Relaxed structures: I-4 Ni3P(110) on C2/m Zn2V2O7(021)

3 cells of Ni3P(110) on 2 of Zn2V2O7(021), with [1-11] along [1-12]; the film is strained by +2.9% and −0.7% in the plane and −0.7% along its normal. The learned potential PET-MAD placed the film on the substrate, for up to three pairs of terminations. DFT then relaxed up to 6 Å on each side of the interface, with the rest of the substrate held and the rest of the film rigid, and the same atoms of each slab alone.

The interface (72 Ni, 84 O, 24 P, 24 V and 24 Zn atoms), relaxed in r2SCAN+rVV10:
228
Lattice="-2.0215 6.4144 0 -10.8748 -6.4144 0 0 0 44.8" pbc="T T F"
O -7.847 -0.701 6.84
O -1.398 -0.701 6.84
O -9.979 -1.683 8.235
O -3.531 -1.683 8.235
V -8.02 -1.182 8.325
O -11.217 0.934 8.286
O -4.769 0.934 8.286
V -3.593 5.232 8.325
Zn -9.724 -3.663 8.65
O -7.916 -3.031 8.602
Zn -5.297 2.752 8.65
O -3.49 3.383 8.602
O -6.226 -1.256 8.884
O -1.8 5.158 8.884
V -11.143 -0.585 8.986
V -4.695 -0.585 8.986
Zn -8.701 2.13 9.2
Zn -2.253 2.13 9.2
O -8.465 0.213 9.351
O -2.017 0.213 9.351
O -11.273 -3.773 9.805
O -6.846 2.641 9.805
O -10.829 -0.479 10.686
O -4.381 -0.479 10.686
O -8.925 2.116 11.26
O -2.477 2.116 11.26
Zn -8.936 0.007 11.366
Zn -2.488 0.007 11.366
V -11.148 -3.887 11.551
V -6.721 2.527 11.551
O -9.432 -3.473 11.729
O -7.629 -1.486 11.745
O -5.005 2.941 11.729
O -3.202 4.928 11.745
O -6.753 0.972 12.122
O -0.305 0.972 12.122
V -7.795 -3.114 12.198
V -3.368 3.301 12.198
Zn -12.024 -0.639 12.264
Zn -5.576 -0.639 12.264
O -11.831 -2.668 12.59
O -5.383 -2.668 12.59
O -10.056 0.041 13.053
O -3.608 0.041 13.053
O -7.651 -3.357 13.866
O -3.224 3.057 13.866
O -12.228 -0.657 14.339
O -5.78 -0.657 14.339
Zn -5.629 -2.702 14.649
Zn -1.203 3.712 14.649
V -9.931 -0.212 14.729
V -3.482 -0.212 14.729
O -10.875 -4.267 14.902
O -6.449 2.147 14.902
O -8.252 0.153 15.05
O -1.804 0.153 15.05
O -10.056 -1.842 15.197
O -3.607 -1.842 15.197
V -11 -5.897 15.37
V -6.574 0.518 15.37
Zn -8.853 -3.407 15.451
Zn -4.427 3.008 15.451
O -10.724 0.963 15.761
O -4.276 0.963 15.761
O -6.832 -2.751 16.233
O -2.405 3.663 16.233
O -10.875 -6.15 17.047
O -6.449 0.264 17.047
O -9.004 -3.45 17.519
O -4.578 2.965 17.519
Zn -10.875 0.92 17.829
Zn -4.427 0.92 17.829
V -6.707 -3.005 17.91
V -2.28 3.409 17.91
O -9.673 -0.645 18.083
O -3.224 -0.645 18.083
O -11.476 -2.64 18.23
O -5.028 -2.64 18.23
O -8.853 1.78 18.378
O -2.405 1.78 18.378
V -9.798 -2.275 18.551
Zn -7.651 0.215 18.631
Zn -1.203 0.215 18.631
V -5.371 4.14 18.551
O -7.5 -1.83 18.942
O -3.073 4.585 18.942
O -10.056 -5.544 19.414
O -5.629 0.87 19.414
O -9.672 -2.528 20.227
O -5.246 3.886 20.227
O -1.693 0.148 20.716
O -7.746 0.133 20.774
Zn -7.755 -1.942 21.011
V -5.702 0.476 21.035
Zn -3.352 4.527 21.001
O -5.627 -1.185 21.085
V -11.849 0.502 21.058
O -6.671 -3.603 21.247
O -2.235 2.833 21.329
O -12.284 -1.123 21.379
Zn -11.167 -2.778 21.524
O -10.193 0.626 21.558
Zn -6.469 3.719 21.729
O -4.096 0.895 21.751
V -2.413 1.217 21.838
V -8.551 1.296 21.895
O -10.686 -4.724 21.955
O -6.497 1.722 22.219
O -4.683 4.482 22.555
O -8.396 -1.994 22.898
O -5.372 -2.067 23.385
O -11.08 -2.733 23.542
O -2.004 1.038 23.564
O -8.489 1.179 23.659
Zn -10.998 -4.782 23.959
V -4.276 4.15 24.163
O -11.832 0.175 24.324
Zn -6.453 1.517 24.251
O -2.683 4.699 24.341
O -4.433 2.484 24.395
V -8.652 -2.15 24.535
V -11.767 -1.619 24.668
Zn -10.051 0.973 24.761
V -5.338 -1.782 24.967
Zn -3.413 0.865 25.005
O -8.991 -3.76 25.114
O -5.39 0.119 25.142
O -3.361 -1.36 25.209
O -9.837 -1.016 25.208
O -7.175 -1.775 25.416
O -6.967 2.983 25.503
O -11.892 -2.659 26.033
Ni -8.741 -3.915 27.134
Ni -9.766 -0.032 27.133
Ni -5.482 0.218 27.147
Ni -2.097 2.647 27.172
Ni -1.165 0.16 27.277
Ni -6.54 2.666 27.29
Ni -7.479 -1.53 27.407
Ni -3.247 -1.399 27.39
P -9.888 -5.707 27.544
P -3.281 0.856 27.521
Ni -11.856 -1.524 27.574
P -7.692 0.77 27.557
P -3.202 4.443 27.969
P -9.64 -2.1 28.06
P -5.376 -1.896 28.072
Ni -4.364 2.592 28.337
Ni -6.682 -3.875 28.435
Ni -10.887 -3.969 28.471
Ni -4.367 -0.168 29.25
Ni -8.647 -0.297 29.27
Ni -2.072 6.175 29.336
Ni -10.721 1.038 29.375
Ni -6.472 1.102 29.376
Ni -2.146 1.15 29.439
Ni -6.404 3.486 29.746
Ni -2.128 3.532 29.714
Ni -8.68 -3.004 29.786
Ni -4.301 4.83 29.841
Ni -10.825 -1.639 29.884
Ni -6.568 -1.631 29.872
Ni -4.369 2.077 30.714
Ni -10.945 -4.365 30.797
Ni -8.652 2.043 30.761
P -7.5 0.146 31.05
P -11.79 0.152 31.073
P -3.223 0.164 31.052
P -9.879 -2.634 31.623
P -5.574 -2.639 31.608
Ni -9.638 -0.266 31.635
Ni -5.35 -0.271 31.629
Ni -1.075 -0.255 31.646
P -3.309 3.8 31.573
Ni -8.737 -4.49 32.012
Ni -12.054 -2.028 32.009
Ni -7.74 -2.034 32.012
Ni -3.442 -2.028 32.002
Ni -6.458 1.924 31.998
Ni -2.194 1.943 32.009
Ni -11.984 0.092 33.294
Ni -7.685 0.092 33.294
Ni -3.386 0.092 33.294
Ni -10.871 -3.848 33.37
Ni -6.572 -3.848 33.37
Ni -4.295 2.566 33.37
Ni -9.728 -1.622 33.663
Ni -5.429 -1.622 33.663
P -9.809 0.731 33.735
P -5.51 0.731 33.735
P -1.212 0.731 33.735
Ni -3.152 4.793 33.663
P -11.851 -2.032 34.243
P -7.552 -2.032 34.243
P -5.274 4.383 34.243
Ni -8.77 -3.924 34.589
Ni -6.492 2.491 34.589
Ni -2.194 2.491 34.589
Ni -10.804 -0.236 35.485
Ni -6.505 -0.236 35.485
Ni -2.206 -0.236 35.485
Ni -10.931 -5.381 35.616
Ni -8.654 1.033 35.616
Ni -4.355 1.033 35.616
Ni -10.85 -2.95 35.899
Ni -6.551 -2.95 35.899
Ni -8.706 -1.621 35.949
Ni -4.407 -1.621 35.949
Ni -4.274 3.464 35.899
Ni -2.13 4.793 35.949
Ni -8.866 -4.24 36.965
Ni -6.588 2.174 36.965
Ni -2.29 2.174 36.965
P -9.814 0.301 37.459
P -5.515 0.301 37.459
P -1.217 0.301 37.459
Ni -11.96 -0.282 37.74
Ni -7.661 -0.282 37.74
Ni -3.363 -0.282 37.74
P -12.06 -2.5 37.822
P -7.761 -2.5 37.822
P -5.484 3.914 37.822
Ni -10.954 -4.337 37.967
Ni -9.922 -1.839 37.987
Ni -5.623 -1.839 37.987
Ni -8.676 2.078 37.967
Ni -4.378 2.078 37.967
Ni -3.346 4.575 37.987

The strained slab of I-4 Ni3P(110) alone (72 Ni and 24 P atoms), relaxed in r2SCAN+rVV10:
96
Lattice="-2.0215 6.4144 0 -10.8748 -6.4144 0 0 0 24" pbc="T T F"
Ni -8.779 -4 6.682
Ni -9.882 -0.071 6.683
Ni -5.583 -0.071 6.683
Ni -1.284 -0.071 6.683
Ni -6.502 2.415 6.682
Ni -2.204 2.415 6.682
P -9.988 -5.794 6.818
P -7.711 0.621 6.818
P -3.413 0.621 6.818
Ni -11.994 -1.598 6.921
Ni -7.695 -1.598 6.921
Ni -3.396 -1.598 6.921
P -9.852 -2.202 7.164
P -5.553 -2.202 7.164
P -3.276 4.212 7.164
Ni -11 -4.025 7.694
Ni -8.723 2.39 7.695
Ni -4.424 2.39 7.695
Ni -8.654 -0.216 8.709
Ni -4.355 -0.216 8.709
Ni -2.078 6.198 8.709
Ni -10.772 1.076 8.766
Ni -6.473 1.076 8.766
Ni -2.174 1.076 8.766
Ni -8.695 -2.904 9.015
Ni -6.418 3.51 9.016
Ni -2.119 3.511 9.015
Ni -10.814 -1.596 9.144
Ni -6.515 -1.596 9.145
Ni -4.238 4.818 9.144
Ni -10.946 -4.312 10.078
Ni -8.669 2.102 10.078
Ni -4.37 2.102 10.078
P -11.814 0.193 10.424
P -7.515 0.193 10.424
P -3.216 0.193 10.424
P -9.862 -2.593 10.889
P -5.563 -2.593 10.889
P -3.285 3.821 10.889
Ni -9.682 -0.247 10.989
Ni -5.383 -0.247 10.989
Ni -1.084 -0.247 10.989
Ni -8.746 -4.445 11.341
Ni -12.028 -2.004 11.313
Ni -7.729 -2.004 11.313
Ni -3.43 -2.004 11.313
Ni -6.468 1.97 11.341
Ni -2.17 1.97 11.341
Ni -11.978 0.108 12.622
Ni -7.679 0.108 12.622
Ni -3.381 0.108 12.622
Ni -10.865 -3.832 12.699
Ni -6.567 -3.832 12.699
Ni -4.289 2.582 12.699
Ni -9.722 -1.606 12.991
Ni -5.424 -1.606 12.991
Ni -3.146 4.808 12.991
P -9.804 0.746 13.063
P -5.505 0.746 13.063
P -1.206 0.746 13.063
P -11.845 -2.016 13.572
P -7.546 -2.016 13.572
P -5.269 4.399 13.572
Ni -8.764 -3.908 13.917
Ni -6.487 2.506 13.917
Ni -2.188 2.506 13.917
Ni -10.798 -0.22 14.814
Ni -6.499 -0.22 14.814
Ni -2.201 -0.22 14.814
Ni -10.926 -5.365 14.945
Ni -8.648 1.049 14.945
Ni -4.35 1.049 14.945
Ni -10.844 -2.934 15.227
Ni -6.545 -2.934 15.227
Ni -4.268 3.48 15.227
Ni -8.701 -1.606 15.277
Ni -4.402 -1.606 15.277
Ni -2.125 4.809 15.277
Ni -8.86 -4.225 16.293
Ni -6.583 2.19 16.293
Ni -2.284 2.19 16.293
P -9.809 0.317 16.788
P -5.51 0.317 16.788
P -1.211 0.317 16.788
Ni -11.954 -0.266 17.069
Ni -7.656 -0.266 17.069
Ni -3.357 -0.266 17.069
P -12.055 -2.484 17.15
P -7.756 -2.484 17.15
P -5.479 3.93 17.15
Ni -10.948 -4.321 17.296
Ni -9.917 -1.824 17.316
Ni -5.618 -1.824 17.316
Ni -8.671 2.093 17.296
Ni -4.372 2.093 17.296
Ni -3.34 4.591 17.316
